Relaxed structures: CoAl on AlGaAs2(110)

The contact is strained to fit the semiconductor's face, in one or more orientations, and the learned potential PET-MAD chose the terminations. DFT then relaxed each cell, with the semiconductor's middle held.

A periodic cell with two interfaces (Al42As28Co28Ga14), relaxed in r2SCAN:
112
Lattice="4.0147 5.6667 0 -4.0147 5.6667 0 1.9692 2.8505 41.3638" pbc="T T T"
Al -2.007 2.833 0
Al 2.007 2.833 0
As 0 4.245 0
As 0 9.911 0
Ga 0 5.667 2.007
As -2.007 7.089 2.007
As 2.007 7.089 2.007
Ga 0 11.333 2.007
As 0 4.245 4.015
Al -2.007 8.5 4.015
Al 2.007 8.5 4.015
As 0 9.911 4.015
Ga 0 5.667 6.022
As -2.007 7.089 6.022
As 2.007 7.089 6.022
Ga 0 11.333 6.022
Al 1.912 2.821 8.02
As -0.046 4.248 8.017
Al 1.912 8.487 8.02
As -0.046 9.915 8.017
Ga 0.875 5.055 10.2
As -2.598 7.434 10.183
As 1.416 7.434 10.183
Ga 0.875 10.722 10.2
As -1.043 4.657 11.748
As 2.971 4.657 11.748
Al -0.656 7.575 11.677
Al 3.358 7.575 11.677
Co -0.778 6.093 13.641
Co 3.237 6.093 13.641
Al 1.232 1.853 13.72
Co -0.774 3.284 13.661
Al 1.2 4.691 13.724
Al 1.232 7.52 13.72
Co -0.774 8.951 13.661
Al 1.2 10.358 13.724
Co 1.208 3.273 15.7
Al -0.802 4.689 15.692
Al 3.213 4.689 15.692
Co -2.808 6.104 15.699
Co 1.207 6.104 15.699
Al -0.797 7.52 15.679
Al 3.218 7.52 15.679
Co 1.208 8.939 15.7
Al 1.208 1.855 17.681
Al 1.208 4.688 17.684
Co -0.799 6.106 17.69
Co 3.215 6.106 17.69
Al 1.208 7.522 17.681
Co -0.8 8.937 17.69
Co 3.215 8.937 17.69
Al 1.208 10.355 17.684
Co 1.207 3.271 19.68
Al -0.8 4.688 19.68
Al 3.215 4.688 19.68
Co 1.208 6.104 19.68
Al -0.8 7.521 19.681
Al 3.215 7.521 19.681
Co 1.207 8.938 19.68
Co 1.207 11.771 19.68
Al 1.209 1.855 21.679
Al 1.208 4.688 21.677
Co -0.799 6.106 21.671
Co 3.216 6.106 21.671
Al 1.209 7.521 21.679
Co -0.799 8.937 21.671
Co 3.216 8.937 21.671
Al 1.208 10.354 21.677
Co 1.209 3.271 23.659
Al -0.801 4.689 23.669
Al 3.214 4.689 23.669
Co 1.208 6.104 23.659
Al -0.795 7.52 23.682
Al 3.219 7.52 23.682
Co 1.209 8.938 23.659
Co 1.208 11.771 23.659
Al 1.233 1.852 25.633
Al 1.206 4.689 25.63
Al 1.233 7.519 25.633
Al 1.206 10.356 25.63
Co -0.774 6.089 25.717
Co 3.241 6.089 25.717
Co -0.773 8.952 25.697
Co 3.242 8.952 25.697
As 2.941 4.653 27.621
As 2.941 10.319 27.621
Ga -0.629 7.579 27.682
Ga 3.386 7.579 27.682
Al 0.856 5.025 29.126
Al 0.856 10.692 29.126
As 1.47 7.398 29.209
As 1.47 13.065 29.209
As -0.057 9.951 31.323
As 3.958 9.951 31.323
Ga 1.911 2.83 31.372
Ga 1.911 8.497 31.372
Al -0.02 5.681 33.328
Al -0.02 11.347 33.328
As 1.99 7.078 33.355
As 1.99 12.745 33.355
Ga 1.969 2.85 35.342
Ga 1.969 8.517 35.342
As -0.038 9.939 35.342
As 3.976 9.939 35.342
Al -0.038 5.684 37.349
Al 3.976 5.684 37.349
As 1.969 7.095 37.349
As 1.969 12.762 37.349
Ga 1.969 2.85 39.356
Ga 1.969 8.517 39.356
As -0.038 9.939 39.356
As 3.976 9.939 39.356

A periodic cell with two interfaces (Al63As39Co42Ga18), relaxed in r2SCAN:
162
Lattice="4.0147 5.6667 0 -8.0294 5.6667 0 1.33 1.8903 40.2629" pbc="T T T"
Al -2.007 2.833 0
Al 2.007 2.833 0
As -4.015 4.245 0
As 0 4.245 0
Al -2.007 8.5 0
As -4.015 9.911 0
Ga -4.015 5.667 2.007
Ga 0 5.667 2.007
Ga 4.015 5.667 2.007
As -6.022 7.089 2.007
As -2.007 7.089 2.007
As 2.007 7.089 2.007
Al -2.007 2.833 4.015
Al 2.007 2.833 4.015
As -4.015 4.245 4.015
As 0 4.245 4.015
Al -2.007 8.5 4.015
As -4.015 9.911 4.015
Ga -4.015 5.667 6.022
Ga 0 5.667 6.022
As -6.022 7.089 6.022
As -2.007 7.089 6.022
As 2.007 7.089 6.022
Ga -4.015 11.333 6.022
Al -2.029 2.833 8.031
As 0.001 4.199 7.99
As -4.014 4.289 8.043
Al -1.995 8.538 8
Al -6.004 8.491 8.05
As -4.005 9.927 8.058
Ga -0.015 5.667 9.922
Ga -4.027 5.757 10.038
As 2.022 7.017 9.988
As -1.978 7.104 9.965
As -6.051 7.173 10.131
Ga -3.984 11.326 10.109
As -3.821 4.318 11.976
Al -1.73 8.429 11.993
Al -2.069 2.484 12.132
As -0.275 4.455 12.099
As -3.833 9.803 12.119
Al 1.825 2.923 12.183
Al 3.689 5.907 14.039
Co 0.358 2.589 14.12
Co -0.967 6.322 14.053
Al -5.702 6.73 14.133
Co -4.987 9.115 14.142
Al 1.118 4.996 14.167
Co -3.772 5.325 14.163
Al -3.044 7.609 14.173
Al -0.26 8.624 14.223
Co -2.406 9.977 14.157
Al -1.723 4 14.277
Co 1.769 7.31 14.28
Al 1.689 3.021 16.118
Al -5.038 4.88 16.125
Al -2.341 5.835 16.114
Co -7.032 6.325 16.141
Al 0.346 6.776 16.138
Al -3.682 9.618 16.13
Al -0.966 2.084 16.176
Co -3.012 3.48 16.228
Co -0.306 4.44 16.157
Co 2.378 5.387 16.173
Co -4.356 7.239 16.158
Co -1.672 8.177 16.159
Co 0.353 2.546 18.15
Al 1.026 4.905 18.14
Co -3.678 5.368 18.14
Al 3.693 5.847 18.141
Co -0.998 6.316 18.137
Al -5.684 6.785 18.13
Al -3.011 7.723 18.137
Co -5.005 9.145 18.138
Co -2.336 10.085 18.136
Al -1.657 3.961 18.152
Co 1.682 7.265 18.157
Al -0.334 8.671 18.154
Al 1.686 3.012 20.132
Co -0.326 4.429 20.134
Co 2.354 5.373 20.131
Al -2.337 5.842 20.133
Al 0.343 6.788 20.136
Co -4.339 7.259 20.129
Al 3.02 7.734 20.137
Co -1.666 8.202 20.135
Co 1.009 9.149 20.138
Al -3.671 9.621 20.129
Al -0.991 10.567 20.13
Co -2.996 11.985 20.131
Co 0.344 2.54 22.13
Al -1.672 3.946 22.129
Al 1.005 4.896 22.112
Co -3.668 5.366 22.126
Al 3.698 5.852 22.113
Co -1 6.308 22.13
Al -5.664 6.794 22.125
Co 1.676 7.258 22.125
Al -2.999 7.733 22.124
Al -0.332 8.672 22.135
Co -5.007 9.154 22.109
Co -2.323 10.101 22.116
Co 2.343 5.37 24.038
Al 1.685 3 24.128
Co -0.333 4.401 24.106
Al -2.343 5.84 24.136
Al 0.317 6.769 24.14
Co -4.313 7.277 24.092
Co -1.679 8.215 24.126
Co 0.996 9.127 24.107
Al -3.642 9.642 24.089
Al -0.985 10.577 24.147
Co -2.981 11.997 24.107
Al 3.013 7.725 24.151
Al 1.079 4.846 26.041
Al 3.632 5.889 25.987
Co -4.922 9.199 25.984
Al -1.705 3.831 26.09
Co -3.647 5.338 26.123
Co -1.066 6.199 26.109
Al -5.571 6.886 26.099
Co 1.582 7.214 26.101
Al -0.347 8.62 26.132
Co -2.315 10.145 26.145
Co 0.372 2.545 26.211
Al -3.002 7.796 26.227
As -2.498 6.026 28.148
Al -4.756 10.037 28.132
Al -0.847 10.476 28.082
As -2.954 11.999 28.163
Al -0.395 4.652 28.271
As 1.527 6.208 28.288
As -0.702 9.063 30.134
Ga -2.652 7.55 30.155
Ga 1.32 7.646 30.226
Ga 1.318 1.885 30.341
As -0.645 3.325 30.296
As -4.677 8.905 30.275
Al 3.316 4.722 32.232
As -2.673 6.15 32.205
As 1.332 6.178 32.221
Al -0.657 10.38 32.213
Al -0.663 4.759 32.263
As -2.683 11.754 32.274
Ga 1.33 1.89 34.241
As -0.677 3.313 34.241
Ga -2.685 7.557 34.241
Ga 1.33 7.557 34.241
As -4.692 8.979 34.241
As -0.677 8.979 34.241
Al -0.677 4.724 36.248
Al 3.337 4.724 36.248
As -2.685 6.135 36.248
As 1.33 6.135 36.248
Al -0.677 10.39 36.248
As -2.685 11.802 36.248
Ga 1.33 1.89 38.256
As -0.677 3.313 38.256
Ga -2.685 7.557 38.256
Ga 1.33 7.557 38.256
As -4.692 8.979 38.256
As -0.677 8.979 38.256
